Relaxed structures: I4/mmm NbPd3(112) on P6/mmm ZrB2(0001)

2 cells of NbPd3(112) on 6 of ZrB2(0001), with [1-10] along [1-100]; the film is strained by −0.5% and −2.2% in the plane and +1.2% along its normal. The learned potential PET-MAD placed the film on the substrate, for up to three pairs of terminations. DFT then relaxed up to 6 Å on each side of the interface, with the rest of the substrate held and the rest of the film rigid, and the same atoms of each slab alone.

The interface (48 B, 12 Nb, 36 Pd and 24 Zr atoms), relaxed in r2SCAN+rVV10:
120
Lattice="0 5.4812 0 -9.4937 0 0 0 0 40.32" pbc="T T F"
Zr -6.332 0.001 7.24
Zr -3.167 0.001 7.24
Zr -0.003 0.001 7.24
Zr -7.914 2.741 7.24
Zr -4.75 2.741 7.24
Zr -1.585 2.741 7.24
B -7.913 0.912 8.945
B -4.748 0.912 8.945
B -1.584 0.912 8.945
B -6.331 1.824 8.945
B -3.167 1.824 8.945
B -0.002 1.824 8.945
B -6.331 3.652 8.945
B -3.166 3.652 8.945
B -0.002 3.652 8.945
B -7.914 4.565 8.945
B -4.749 4.565 8.945
B -1.584 4.565 8.945
Zr -7.913 2.74 10.754
Zr -4.749 2.74 10.754
Zr -1.584 2.74 10.754
Zr -6.331 5.48 10.754
Zr -3.166 5.48 10.754
Zr -0.002 5.48 10.754
B -7.911 0.913 12.51
B -4.747 0.913 12.51
B -1.582 0.913 12.51
B -6.329 1.827 12.51
B -3.165 1.827 12.51
B 0 1.827 12.51
B -6.329 3.654 12.51
B -3.165 3.654 12.51
B 0 3.654 12.51
B -7.911 4.568 12.51
B -4.747 4.568 12.51
B -1.582 4.568 12.51
Zr -6.329 0 14.283
Zr -3.165 0 14.283
Zr 0 0 14.283
Zr -7.911 2.741 14.283
Zr -4.747 2.741 14.283
Zr -1.582 2.741 14.283
B -7.91 0.915 16.041
B -4.745 0.915 16.047
B -1.585 0.916 16.046
B -3.166 1.827 16.049
B -0.001 1.827 16.047
B -3.166 3.655 16.049
B -0.001 3.654 16.047
B -7.91 4.566 16.041
B -4.745 4.566 16.047
B -1.585 4.565 16.046
B -6.328 1.827 16.051
B -6.328 3.654 16.051
Zr -6.325 0 17.807
Zr -3.16 0 17.828
Zr -0.009 0 17.791
Zr -7.914 2.741 17.811
Zr -4.744 2.741 17.817
Zr -1.584 2.741 17.807
B -7.923 0.898 19.49
B -7.922 4.584 19.49
B -4.722 0.916 19.569
B -1.594 0.917 19.572
B -6.323 1.814 19.578
B -3.161 1.819 19.576
B -0.01 1.816 19.562
B -6.322 3.666 19.578
B -3.162 3.663 19.576
B -0.01 3.667 19.562
B -4.723 4.567 19.569
B -1.595 4.564 19.572
Pd -7.91 2.741 21.047
Nb -3.19 0.001 21.233
Nb -7.925 0.001 21.705
Pd -5.604 1.35 21.656
Pd -0.783 1.354 21.651
Pd -3.179 2.741 21.671
Pd -5.604 4.133 21.656
Pd -0.783 4.129 21.652
Pd -6.397 0.001 23.929
Pd -1.651 0.001 23.88
Pd -8.772 1.393 23.897
Pd -4.035 1.367 23.88
Nb -6.406 2.742 23.879
Nb -1.686 2.742 23.901
Pd -8.772 4.091 23.897
Pd -4.035 4.117 23.88
Pd -4.865 2.742 26.148
Nb -4.858 0.001 26.179
Nb -0.121 0.001 26.15
Pd -7.236 1.372 26.18
Pd -2.49 1.367 26.168
Pd -0.119 2.742 26.194
Pd -7.236 4.112 26.18
Pd -2.49 4.117 26.168
Pd -8.077 0.001 28.451
Pd -3.33 0.001 28.451
Pd -5.702 1.374 28.453
Pd -0.956 1.374 28.453
Nb -8.075 2.742 28.451
Nb -3.328 2.742 28.451
Pd -5.703 4.109 28.453
Pd -0.956 4.109 28.453
Pd -8.908 1.366 30.721
Pd -4.161 1.366 30.721
Pd -6.552 2.741 30.738
Pd -1.805 2.741 30.738
Pd -8.908 4.116 30.719
Pd -4.161 4.116 30.719
Nb -6.516 -0.001 30.827
Nb -1.769 -0.001 30.827
Nb -5.018 2.743 32.849
Nb -0.271 2.743 32.849
Pd -7.341 1.371 33.02
Pd -2.594 1.371 33.02
Pd -7.341 4.114 33.018
Pd -2.595 4.114 33.018
Pd -4.993 5.48 33.09
Pd -0.246 5.48 33.09

The strained slab of I4/mmm NbPd3(112) alone (12 Nb and 36 Pd atoms), relaxed in r2SCAN+rVV10:
48
Lattice="0 5.4812 0 -9.4937 0 0 0 0 25.6" pbc="T T F"
Pd -7.944 2.744 7.015
Pd -3.197 2.744 7.015
Pd -5.606 1.39 7.085
Pd -0.859 1.39 7.085
Pd -5.606 4.1 7.086
Pd -0.859 4.1 7.086
Nb -7.959 0.004 7.261
Nb -3.212 0.004 7.261
Nb -6.429 2.745 9.258
Nb -1.682 2.745 9.258
Pd -6.397 0.004 9.372
Pd -1.65 0.004 9.372
Pd -8.777 1.383 9.398
Pd -4.03 1.383 9.398
Pd -8.777 4.106 9.398
Pd -4.03 4.106 9.398
Nb -4.87 0.004 11.688
Nb -0.123 0.004 11.688
Pd -7.243 1.378 11.654
Pd -2.496 1.378 11.654
Pd -4.881 2.744 11.669
Pd -0.134 2.744 11.669
Pd -7.243 4.111 11.654
Pd -2.496 4.111 11.654
Pd -8.101 0.004 13.936
Pd -3.354 0.004 13.936
Pd -5.726 1.377 13.937
Pd -0.98 1.377 13.937
Nb -8.099 2.745 13.936
Nb -3.352 2.745 13.936
Pd -5.727 4.112 13.937
Pd -0.98 4.112 13.937
Pd -8.932 1.368 16.205
Pd -4.185 1.368 16.205
Pd -6.576 2.744 16.222
Pd -1.829 2.744 16.222
Pd -8.932 4.118 16.203
Pd -4.185 4.118 16.203
Nb -6.54 0.002 16.311
Nb -1.793 0.002 16.311
Nb -5.042 2.746 18.333
Nb -0.295 2.746 18.333
Pd -7.365 1.374 18.505
Pd -2.618 1.374 18.505
Pd -7.366 4.117 18.502
Pd -2.619 4.117 18.502
Pd -5.017 0.001 18.574
Pd -0.27 0.001 18.574

The interface (48 B, 12 Nb, 36 Pd and 24 Zr atoms), relaxed in r2SCAN+rVV10:
120
Lattice="0 5.4812 0 -9.4937 0 0 0 0 40.32" pbc="T T F"
B -7.912 0.911 7.052
B -4.747 0.911 7.052
B -1.583 0.911 7.052
B -9.492 1.825 7.052
B -6.327 1.825 7.052
B -3.162 1.825 7.052
B -6.33 3.652 7.052
B -3.165 3.652 7.052
B 0 3.652 7.052
B -7.909 4.566 7.052
B -4.745 4.566 7.052
B -1.58 4.566 7.052
Zr -7.912 2.739 8.686
Zr -4.747 2.739 8.686
Zr -1.583 2.739 8.686
Zr -6.33 5.479 8.686
Zr -3.165 5.479 8.686
Zr -0.001 5.479 8.686
B -7.911 0.913 10.474
B -4.747 0.913 10.474
B -1.582 0.913 10.474
B -6.329 1.826 10.474
B -3.165 1.826 10.474
B 0 1.826 10.474
B -6.329 3.653 10.474
B -3.165 3.653 10.474
B 0 3.653 10.474
B -7.912 4.566 10.474
B -4.747 4.566 10.474
B -1.582 4.566 10.474
Zr -6.329 0 12.238
Zr -3.165 0 12.238
Zr 0 0 12.238
Zr -7.911 2.741 12.238
Zr -4.747 2.741 12.238
Zr -1.582 2.741 12.238
B -7.911 0.913 14.012
B -4.747 0.913 14.012
B -1.582 0.913 14.012
B -6.329 1.827 14.012
B -3.165 1.827 14.012
B 0 1.827 14.012
B -6.329 3.654 14.012
B -3.165 3.654 14.012
B 0 3.654 14.012
B -7.911 4.568 14.012
B -4.747 4.568 14.012
B -1.582 4.568 14.012
Zr -6.333 0.002 15.782
Zr -3.167 0.002 15.782
Zr -0.003 0.001 15.782
Zr -7.914 2.739 15.782
Zr -4.75 2.741 15.782
Zr -1.586 2.74 15.782
B -0.006 3.656 17.548
B -4.753 4.567 17.548
B -7.914 0.915 17.566
B -4.753 0.916 17.558
B -1.591 0.914 17.563
B -6.338 1.827 17.563
B -3.167 1.827 17.566
B -0.007 1.826 17.558
B -6.337 3.656 17.561
B -3.168 3.656 17.56
B -7.915 4.567 17.56
B -1.59 4.567 17.561
Zr -0.005 0.003 19.269
Zr -7.945 2.745 19.293
Zr -4.751 2.741 19.271
Zr -1.567 2.75 19.291
Zr -6.314 5.472 19.29
Zr -3.198 5.477 19.292
Pd -4.792 1.288 21.667
Pd -0.045 1.483 21.665
Pd -2.332 0.017 21.788
Pd -7.079 2.76 21.789
Pd -2.547 2.805 21.768
Pd -7.294 5.452 21.768
Nb -0.042 4.08 21.915
Nb -4.789 4.173 21.915
Nb -8.011 1.397 24.047
Nb -3.264 1.379 24.047
Pd -5.646 0.029 24.091
Pd -0.858 0.032 24.12
Pd -5.605 2.744 24.12
Pd -0.899 2.747 24.09
Pd -7.977 4.111 24.126
Pd -3.23 4.148 24.126
Pd -8.828 0.014 26.387
Pd -4.091 0.024 26.381
Pd -6.463 1.39 26.391
Pd -1.716 1.388 26.39
Pd -8.838 2.754 26.381
Pd -4.081 2.764 26.387
Nb -6.458 4.127 26.403
Nb -1.712 4.132 26.403
Pd -7.298 0.021 28.667
Pd -2.551 0.021 28.667
Nb -4.924 1.389 28.665
Nb -0.177 1.389 28.665
Pd -7.298 2.756 28.667
Pd -2.551 2.756 28.667
Pd -4.926 4.13 28.666
Pd -0.179 4.13 28.666
Pd -5.756 0.013 30.935
Pd -1.01 0.013 30.935
Pd -5.756 2.763 30.933
Pd -1.01 2.763 30.933
Pd -8.148 1.388 30.952
Pd -3.401 1.388 30.952
Nb -8.111 4.128 31.041
Nb -3.364 4.128 31.041
Nb -6.613 1.391 33.063
Nb -1.866 1.391 33.063
Pd -8.936 0.018 33.234
Pd -4.189 0.018 33.234
Pd -8.937 2.761 33.232
Pd -4.19 2.761 33.232
Pd -6.589 4.127 33.304
Pd -1.842 4.127 33.304
